Relaxed structures: F-43m ScPdSb(110) on F-43m GaAs(110)

3 cells of ScPdSb(110) on 4 of GaAs(110), with [1-1-2] along [1-10]; the film is strained by +3.1% and +3.1% in the plane and −2.3% along its normal. The learned potential PET-MAD placed the film on the substrate, for up to three pairs of terminations. DFT then relaxed up to 6 Å on each side of the interface, with the rest of the substrate held and the rest of the film rigid, and the same atoms of each slab alone.

The interface (48 As, 48 Ga, 30 Pd, 30 Sb and 30 Sc atoms), relaxed in r2SCAN+rVV10:
186
Lattice="7.9899 0 0 0 11.2994 0 0 0 57.6" pbc="T T F"
As 3.987 1.229 6.72
As 7.982 1.229 6.72
As 3.987 6.878 6.72
As 7.982 6.878 6.72
Ga 1.99 2.421 7.389
Ga 5.985 2.421 7.389
Ga 1.99 8.071 7.389
Ga 5.985 8.071 7.389
Ga 3.994 0.015 8.873
Ga 7.989 0.015 8.873
Ga 3.994 5.665 8.873
Ga 7.989 5.665 8.873
As 1.995 4.246 8.973
As 5.99 4.246 8.973
As 1.995 9.896 8.973
As 5.99 9.896 8.973
As 3.994 1.387 10.939
As 7.989 1.387 10.939
As 3.994 7.037 10.939
As 7.989 7.037 10.939
Ga 1.997 2.811 10.971
Ga 5.992 2.811 10.971
Ga 1.997 8.46 10.971
Ga 5.992 8.46 10.971
Ga 0 0 12.953
Ga 3.995 0 12.953
As 1.998 4.237 12.953
As 5.992 4.237 12.953
Ga 0 5.65 12.953
Ga 3.995 5.65 12.953
As 1.998 9.887 12.953
As 5.992 9.887 12.953
As 0 1.412 14.95
As 3.995 1.412 14.95
Ga 1.998 2.825 14.95
Ga 5.992 2.825 14.95
As 0 7.062 14.95
As 3.995 7.062 14.95
Ga 1.998 8.475 14.95
Ga 5.992 8.475 14.95
Ga 0 0 16.948
Ga 3.995 0 16.948
As 1.998 4.237 16.948
As 5.992 4.237 16.948
Ga 0 5.65 16.948
Ga 3.995 5.65 16.948
As 1.998 9.887 16.948
As 5.992 9.887 16.948
As 0 1.412 18.945
As 3.995 1.412 18.945
Ga 1.998 2.825 18.945
Ga 5.992 2.825 18.945
As 0 7.062 18.945
As 3.995 7.062 18.945
Ga 1.998 8.475 18.945
Ga 5.992 8.475 18.945
Ga 0 0 20.943
Ga 3.995 0 20.943
As 1.998 4.237 20.943
As 5.992 4.237 20.943
Ga 0 5.65 20.943
Ga 3.995 5.65 20.943
As 1.998 9.887 20.943
As 5.992 9.887 20.943
As 0 1.412 22.94
As 3.995 1.412 22.94
Ga 1.998 2.825 22.94
Ga 5.992 2.825 22.94
As 0 7.062 22.94
As 3.995 7.062 22.94
Ga 1.998 8.475 22.94
Ga 5.992 8.475 22.94
Ga 7.966 0.019 24.948
As 6.014 4.299 24.907
Ga 0.069 5.645 24.934
Ga 3.923 5.574 24.879
As 5.992 9.874 24.925
As 2.003 9.955 24.928
Ga 4.026 0.035 24.957
As 1.973 4.119 25
As 3.867 7.008 26.806
Ga 5.925 8.281 26.772
As 0.069 7.082 26.903
Ga 1.999 8.588 26.937
As 7.904 1.385 27.017
As 4.125 1.509 26.958
Ga 6.061 3.006 26.953
Ga 1.999 2.708 27.071
Ga 7.635 10.963 28.777
Ga 4.356 11.258 28.791
As 5.825 9.298 28.904
As 2.09 10.153 28.908
As 6.056 4.413 28.994
Ga 0.121 5.876 29.04
Ga 3.932 6.002 29.019
As 1.893 4.088 29.124
Sc 3.534 9.382 30.969
Sb 5.848 0.516 31.132
Sc 0.5 2.29 31.063
Pd 0.579 10.749 31.059
Pd 5.908 3.205 31.248
Sc 5.912 5.977 31.188
Sb 0.666 7.631 31.161
Pd 3.313 6.79 31.297
Sb 3.324 4.064 31.451
Sb 1.954 0.21 33.231
Sc 7.264 9.638 33.215
Pd 4.617 10.57 33.28
Sc 4.537 2.058 33.394
Pd 1.827 2.988 33.356
Sb 7.249 4.038 33.386
Sc 1.834 5.863 33.411
Pd 7.239 6.839 33.386
Sb 4.64 7.796 33.396
Sb 5.944 0.22 35.494
Sc 0.537 2.06 35.524
Pd 5.893 3.025 35.538
Sb 3.262 4.001 35.511
Sc 5.882 5.856 35.534
Pd 3.236 6.812 35.543
Sb 0.617 7.803 35.53
Sc 3.234 9.638 35.477
Pd 0.586 10.577 35.466
Sb 1.942 0.238 37.686
Sc 4.559 2.089 37.687
Pd 1.906 3.039 37.688
Sb 7.269 4.005 37.686
Sc 1.895 5.856 37.687
Pd 7.233 6.805 37.688
Sb 4.605 7.771 37.686
Sc 7.222 9.622 37.687
Pd 4.57 10.572 37.688
Sb 5.937 0.238 39.873
Sc 0.564 2.089 39.874
Pd 5.901 3.039 39.874
Sb 3.274 4.005 39.873
Sc 5.89 5.856 39.874
Pd 3.238 6.805 39.874
Sb 0.61 7.771 39.873
Sc 3.227 9.622 39.874
Pd 0.575 10.572 39.874
Sb 1.942 0.238 42.059
Sc 4.559 2.089 42.06
Pd 1.906 3.039 42.061
Sb 7.269 4.005 42.059
Sc 1.895 5.856 42.06
Pd 7.233 6.805 42.061
Sb 4.605 7.771 42.059
Sc 7.222 9.622 42.06
Pd 4.57 10.572 42.061
Sb 5.937 0.238 44.246
Sc 0.564 2.089 44.247
Pd 5.901 3.039 44.248
Sb 3.274 4.005 44.246
Sc 5.89 5.856 44.247
Pd 3.238 6.805 44.248
Sb 0.61 7.771 44.246
Sc 3.227 9.622 44.247
Pd 0.575 10.572 44.248
Sb 1.942 0.238 46.433
Sc 4.559 2.089 46.434
Pd 1.906 3.039 46.435
Sb 7.269 4.005 46.433
Sc 1.895 5.856 46.434
Pd 7.233 6.805 46.435
Sb 4.605 7.771 46.433
Sc 7.222 9.622 46.434
Pd 4.57 10.572 46.435
Sb 5.944 0.242 48.618
Pd 5.896 3.036 48.591
Sb 3.281 4.008 48.618
Pd 3.232 6.803 48.591
Sb 0.617 7.775 48.618
Pd 0.569 10.569 48.591
Sc 0.55 2.078 48.651
Sc 5.876 5.844 48.651
Sc 3.213 9.611 48.651
Sc 4.483 2.03 50.633
Sc 1.82 5.797 50.633
Sc 7.147 9.563 50.633
Pd 1.859 3.002 50.665
Pd 7.186 6.769 50.665
Pd 4.523 10.535 50.665
Sb 1.911 0.21 50.91
Sb 7.237 3.977 50.91
Sb 4.574 7.743 50.91

The strained slab of F-43m ScPdSb(110) alone (30 Pd, 30 Sb and 30 Sc atoms), relaxed in r2SCAN+rVV10:
90
Lattice="7.9899 0 0 0 11.2994 0 0 0 33.6" pbc="T T F"
Sb 5.872 0.209 6.889
Sb 3.209 3.976 6.889
Sb 0.545 7.742 6.889
Sc 0.481 2.045 7.139
Sc 5.808 5.811 7.139
Sc 3.144 9.577 7.139
Pd 5.884 3.042 7.157
Pd 3.221 6.808 7.157
Pd 0.558 10.574 7.157
Sc 4.539 2.091 9.128
Sc 1.876 5.857 9.128
Sc 7.203 9.623 9.128
Sb 1.956 0.264 9.171
Pd 1.867 3.022 9.199
Sb 7.283 4.03 9.171
Pd 7.194 6.789 9.2
Sb 4.619 7.796 9.171
Pd 4.53 10.555 9.199
Sb 5.934 0.253 11.338
Pd 5.904 3.054 11.34
Sb 3.271 4.019 11.338
Pd 3.241 6.821 11.34
Sb 0.608 7.786 11.338
Pd 0.578 10.587 11.34
Sc 0.541 2.088 11.354
Sc 5.867 5.854 11.354
Sc 3.204 9.621 11.354
Sb 1.939 0.252 13.514
Sc 4.556 2.103 13.515
Pd 1.904 3.053 13.516
Sb 7.266 4.019 13.514
Sc 1.893 5.87 13.515
Pd 7.23 6.819 13.516
Sb 4.603 7.785 13.514
Sc 7.219 9.636 13.515
Pd 4.567 10.586 13.516
Sb 5.934 0.252 15.701
Sc 0.561 2.103 15.701
Pd 5.899 3.053 15.703
Sb 3.271 4.019 15.701
Sc 5.888 5.87 15.701
Pd 3.235 6.819 15.703
Sb 0.608 7.785 15.701
Sc 3.224 9.636 15.701
Pd 0.572 10.586 15.703
Sb 1.939 0.252 17.887
Sc 4.556 2.103 17.888
Pd 1.904 3.053 17.889
Sb 7.266 4.019 17.887
Sc 1.893 5.87 17.888
Pd 7.23 6.819 17.889
Sb 4.603 7.785 17.887
Sc 7.219 9.636 17.888
Pd 4.567 10.586 17.889
Sb 5.934 0.252 20.074
Sc 0.561 2.103 20.075
Pd 5.899 3.053 20.076
Sb 3.271 4.019 20.074
Sc 5.888 5.87 20.075
Pd 3.235 6.819 20.076
Sb 0.608 7.785 20.074
Sc 3.224 9.636 20.075
Pd 0.572 10.586 20.076
Sb 1.939 0.252 22.261
Sc 4.556 2.103 22.262
Pd 1.904 3.053 22.263
Sb 7.266 4.019 22.261
Sc 1.893 5.87 22.262
Pd 7.23 6.819 22.263
Sb 4.603 7.785 22.261
Sc 7.219 9.636 22.262
Pd 4.567 10.586 22.263
Sb 5.941 0.256 24.446
Pd 5.893 3.05 24.419
Sb 3.278 4.022 24.446
Pd 3.23 6.817 24.419
Sb 0.615 7.789 24.446
Pd 0.566 10.583 24.419
Sc 0.547 2.092 24.479
Sc 5.873 5.858 24.479
Sc 3.21 9.625 24.479
Sc 4.481 2.045 26.461
Pd 1.857 3.016 26.493
Sc 1.817 5.811 26.461
Pd 7.183 6.783 26.493
Sc 7.144 9.577 26.461
Pd 4.52 10.549 26.493
Sb 1.908 0.224 26.738
Sb 7.234 3.991 26.738
Sb 4.571 7.757 26.738
